Relaxed structures: Mg2CdZn2Te5

In Mg2CdZn2Te5, every Mg atom was replaced by Be or Ca. Each began in the structure of Mg2CdZn2Te5, and the atoms and the lattice relaxed within its symmetry.

Mg2CdZn2Te5 (I-4m2), relaxed in AM05+U (VASP):
{"group": "I-4m2", "cell": {"a": 4.447, "c": 31.741}, "sites": [["Cd", "2a", 0, 0, 0], ["Mg", "4e", 0, 0, 0.1974], ["Te", "2c", 0, 0.5, 0.25], ["Te", "4f", 0, 0.5, 0.0539], ["Te", "4f", 0, 0.5, 0.6445], ["Zn", "4e", 0, 0, 0.401]]}

Mg2CdZn2Te5 (I-4m2), relaxed in MS-PBEl (VASP):
{"group": "I-4m2", "cell": {"a": 4.5, "c": 32.022}, "sites": [["Cd", "2a", 0, 0, 0], ["Mg", "4e", 0, 0, 0.1976], ["Te", "2c", 0, 0.5, 0.25], ["Te", "4f", 0, 0.5, 0.0534], ["Te", "4f", 0, 0.5, 0.6451], ["Zn", "4e", 0, 0, 0.4011]]}

Mg2CdZn2Te5 (I-4m2), relaxed in r2SCAN+D4 (our DFT code):
{"group": "I-4m2", "cell": {"a": 4.455, "c": 31.789}, "sites": [["Cd", "2a", 0, 0, 0], ["Mg", "4e", 0, 0, 0.198], ["Te", "2c", 0, 0.5, 0.25], ["Te", "4f", 0, 0.5, 0.0539], ["Te", "4f", 0, 0.5, 0.6459], ["Zn", "4e", 0, 0, 0.4003]]}

Mg2CdZn2Te5 (I-4m2), relaxed in HSEsol (our DFT code):
{"group": "I-4m2", "cell": {"a": 4.43, "c": 31.692}, "sites": [["Cd", "2a", 0, 0, 0], ["Mg", "4e", 0, 0, 0.1978], ["Te", "2c", 0, 0.5, 0.25], ["Te", "4f", 0, 0.5, 0.0534], ["Te", "4f", 0, 0.5, 0.6455], ["Zn", "4e", 0, 0, 0.4007]]}

Be2CdZn2Te5 (I-4m2), relaxed in PBEsol (our DFT code):
{"group": "I-4m2", "cell": {"a": 4.198, "c": 30.213}, "sites": [["Be", "4e", 0, 0, 0.2059], ["Cd", "2a", 0, 0, 0], ["Te", "2c", 0, 0.5, 0.25], ["Te", "4f", 0, 0.5, 0.0598], ["Te", "4f", 0, 0.5, 0.6625], ["Zn", "4e", 0, 0, 0.3893]]}

Be2CdZn2Te5 (I-4m2), relaxed in r2SCAN+D4 (our DFT code):
{"group": "I-4m2", "cell": {"a": 4.214, "c": 30.42}, "sites": [["Be", "4e", 0, 0, 0.2058], ["Cd", "2a", 0, 0, 0], ["Te", "2c", 0, 0.5, 0.25], ["Te", "4f", 0, 0.5, 0.0599], ["Te", "4f", 0, 0.5, 0.6622], ["Zn", "4e", 0, 0, 0.3893]]}

Be2CdZn2Te5 (I-4m2), relaxed in HSEsol (our DFT code):
{"group": "I-4m2", "cell": {"a": 4.186, "c": 30.275}, "sites": [["Be", "4e", 0, 0, 0.2059], ["Cd", "2a", 0, 0, 0], ["Te", "2c", 0, 0.5, 0.25], ["Te", "4f", 0, 0.5, 0.0595], ["Te", "4f", 0, 0.5, 0.6624], ["Zn", "4e", 0, 0, 0.3894]]}

Be2CdZn2Te5 (I-4m2), relaxed in HSE06 (our DFT code):
{"group": "I-4m2", "cell": {"a": 4.226, "c": 30.641}, "sites": [["Be", "4e", 0, 0, 0.2062], ["Cd", "2a", 0, 0, 0], ["Te", "2c", 0, 0.5, 0.25], ["Te", "4f", 0, 0.5, 0.0597], ["Te", "4f", 0, 0.5, 0.6629], ["Zn", "4e", 0, 0, 0.3891]]}

Ca2CdZn2Te5 (I-4m2), unstable to distortion according to a learned potential, relaxed in PBEsol (our DFT code):
{"group": "I-4m2", "cell": {"a": 4.513, "c": 33.939}, "sites": [["Ca", "4e", 0, 0, 0.1918], ["Cd", "2a", 0, 0, 0], ["Te", "2c", 0, 0.5, 0.25], ["Te", "4f", 0, 0.5, 0.0489], ["Te", "4f", 0, 0.5, 0.6329], ["Zn", "4e", 0, 0, 0.4093]]}

Ca2CdZn2Te5 (I-4m2), unstable to distortion according to a learned potential, relaxed in AM05+U (VASP):
{"group": "I-4m2", "cell": {"a": 4.527, "c": 33.942}, "sites": [["Ca", "4e", 0, 0, 0.1915], ["Cd", "2a", 0, 0, 0], ["Te", "2c", 0, 0.5, 0.25], ["Te", "4f", 0, 0.5, 0.0493], ["Te", "4f", 0, 0.5, 0.6323], ["Zn", "4e", 0, 0, 0.4094]]}

Ca2CdZn2Te5 (I-4m2), unstable to distortion according to a learned potential, relaxed in MS-PBEl (VASP):
{"group": "I-4m2", "cell": {"a": 4.611, "c": 34.29}, "sites": [["Ca", "4e", 0, 0, 0.1911], ["Cd", "2a", 0, 0, 0], ["Te", "2c", 0, 0.5, 0.25], ["Te", "4f", 0, 0.5, 0.0484], ["Te", "4f", 0, 0.5, 0.6316], ["Zn", "4e", 0, 0, 0.4102]]}

Ca2CdZn2Te5 (I-4m2), unstable to distortion according to a learned potential, relaxed in r2SCAN+D4 (our DFT code):
{"group": "I-4m2", "cell": {"a": 4.544, "c": 34.046}, "sites": [["Ca", "4e", 0, 0, 0.1918], ["Cd", "2a", 0, 0, 0], ["Te", "2c", 0, 0.5, 0.25], ["Te", "4f", 0, 0.5, 0.049], ["Te", "4f", 0, 0.5, 0.633], ["Zn", "4e", 0, 0, 0.4092]]}

Ca2CdZn2Te5 (I-4m2), unstable to distortion according to a learned potential, relaxed in HSEsol (our DFT code):
{"group": "I-4m2", "cell": {"a": 4.516, "c": 33.952}, "sites": [["Ca", "4e", 0, 0, 0.1917], ["Cd", "2a", 0, 0, 0], ["Te", "2c", 0, 0.5, 0.25], ["Te", "4f", 0, 0.5, 0.0487], ["Te", "4f", 0, 0.5, 0.6327], ["Zn", "4e", 0, 0, 0.4095]]}

Ca2CdZn2Te5 (I-4m2), unstable to distortion according to a learned potential, relaxed in HSE06 (our DFT code):
{"group": "I-4m2", "cell": {"a": 4.581, "c": 34.204}, "sites": [["Ca", "4e", 0, 0, 0.1919], ["Cd", "2a", 0, 0, 0], ["Te", "2c", 0, 0.5, 0.25], ["Te", "4f", 0, 0.5, 0.0489], ["Te", "4f", 0, 0.5, 0.6334], ["Zn", "4e", 0, 0, 0.4091]]}
